Relaxed structures from a DFT study of these cases:
- solid Rh(C6H10)(C5H5) (C6H10 has SMILES C=C(C)C(=C)C); molecular crystal, 4 formula units per primitive cell, hypothetical packing copied from the Co analogue
- gaseous Rh(C6H10)(C5H5) (C6H10 has SMILES C=C(C)C(=C)C); 4 formula units per primitive cell, hypothetical packing copied from the Co analogue

They can include metastable forms, forms that only their symmetry keeps from distorting, and reference structures, such as a clean host or a free molecule. Many lattices were held, and may come from another functional.

The crystal (Rh(C6H10)(C5H5)), relaxed in rev-vdW-DF2 with the lattice free:
{"group": "P2_1/c", "cell": {"a": 11.533, "b": 7.767, "c": 10.948, "beta": 98.87}, "sites": [["C", "4e", 0.0187, 0.1274, 0.163], ["C", "4e", 0.107, 0.0654, 0.2692], ["C", "4e", 0.1151, 0.1394, 0.3908], ["C", "4e", 0.1949, 0.5633, 0.7558], ["C", "4e", 0.2071, 0.645, 0.634], ["C", "4e", 0.2765, 0.5982, 0.8664], ["C", "4e", 0.3126, 0.0539, 0.791], ["C", "4e", 0.3542, 0.1472, 0.6938], ["C", "4e", 0.3792, 0.1079, 0.9074], ["C", "4e", 0.4426, 0.236, 0.2494], ["C", "4e", 0.4588, 0.2383, 0.8815], ["H", "4e", 0.0053, 0.7375, 0.8235], ["H", "4e", 0.0507, 0.1172, 0.0738], ["H", "4e", 0.0624, 0.2449, 0.898], ["H", "4e", 0.0628, 0.5504, 0.3433], ["H", "4e", 0.1253, 0.059, 0.4742], ["H", "4e", 0.1482, 0.7421, 0.1165], ["H", "4e", 0.1849, 0.5566, 0.5552], ["H", "4e", 0.2454, 0.5456, 0.2797], ["H", "4e", 0.246, 0.619, 0.955], ["H", "4e", 0.2976, 0.6906, 0.6352], ["H", "4e", 0.3223, 0.1356, 0.595], ["H", "4e", 0.3548, 0.6721, 0.8547], ["H", "4e", 0.3701, 0.0577, 0.9982], ["H", "4e", 0.4797, 0.6915, 0.0507], ["H", "4e", 0.4909, 0.1437, 0.2016], ["Rh", "4e", 0.2774, 0.1685, 0.3216]]}

A free molecule (11 C, 15 H and 1 Rh atoms), relaxed in rev-vdW-DF2:
27
pbc="F F F"
H -1.981 -2.671 -1.294
H -1.581 -1.266 -2.306
H -2.49 -1.044 -0.789
H -2.346 -0.816 1.32
H -1.238 -0.724 2.713
H -1.75 -2.306 2.087
H 1.769 -1.933 -0.913
H 0.826 -1.282 -2.342
H 1.904 -1.72 1.056
H 1.152 -0.767 2.428
H 1.249 1.9 -2.496
H 3 2.033 -0.425
H -1.247 2.291 -1.528
H 1.546 2.369 1.844
H -1.063 2.582 1.16
C -1.677 -1.609 -1.265
C -1.468 -1.279 1.792
C 0.887 -1.385 -1.253
C 1.067 -1.099 1.388
C 0.99 2.05 -1.45
C 1.919 2.111 -0.359
C -0.333 2.263 -0.939
C 1.146 2.296 0.835
C -0.237 2.415 0.473
C -0.364 -1.465 -0.546
C -0.266 -1.31 0.888
Rh 0.586 0.366 -0.08

A free molecule (11 C, 15 H and 1 Rh atoms), relaxed in rev-vdW-DF2:
27
pbc="F F F"
H 2.331 -1.801 -2.012
H 0.735 -1.352 -2.651
H 0.859 -2.388 -1.206
H 1.096 -2.424 0.904
H 1.3 -1.437 2.374
H 2.713 -1.859 1.383
H 1.679 1.887 -1.155
H 0.735 1.049 -2.484
H 1.901 1.853 0.816
H 1.273 0.968 2.292
H -2.53 -0.014 -1.919
H -2.277 2.549 -1.06
H -2.412 -1.641 0.244
H -1.975 2.503 1.624
H -2.04 -0.088 2.432
C 1.301 -1.525 -1.724
C 1.645 -1.577 1.34
C 1.075 1.022 -1.444
C 1.373 0.978 1.202
C -2.383 0.299 -0.888
C -2.258 1.661 -0.433
C -2.332 -0.557 0.253
C -2.099 1.637 0.979
C -2.124 0.26 1.405
C 1.314 -0.28 -0.88
C 1.476 -0.305 0.556
Rh -0.377 0.578 0.052
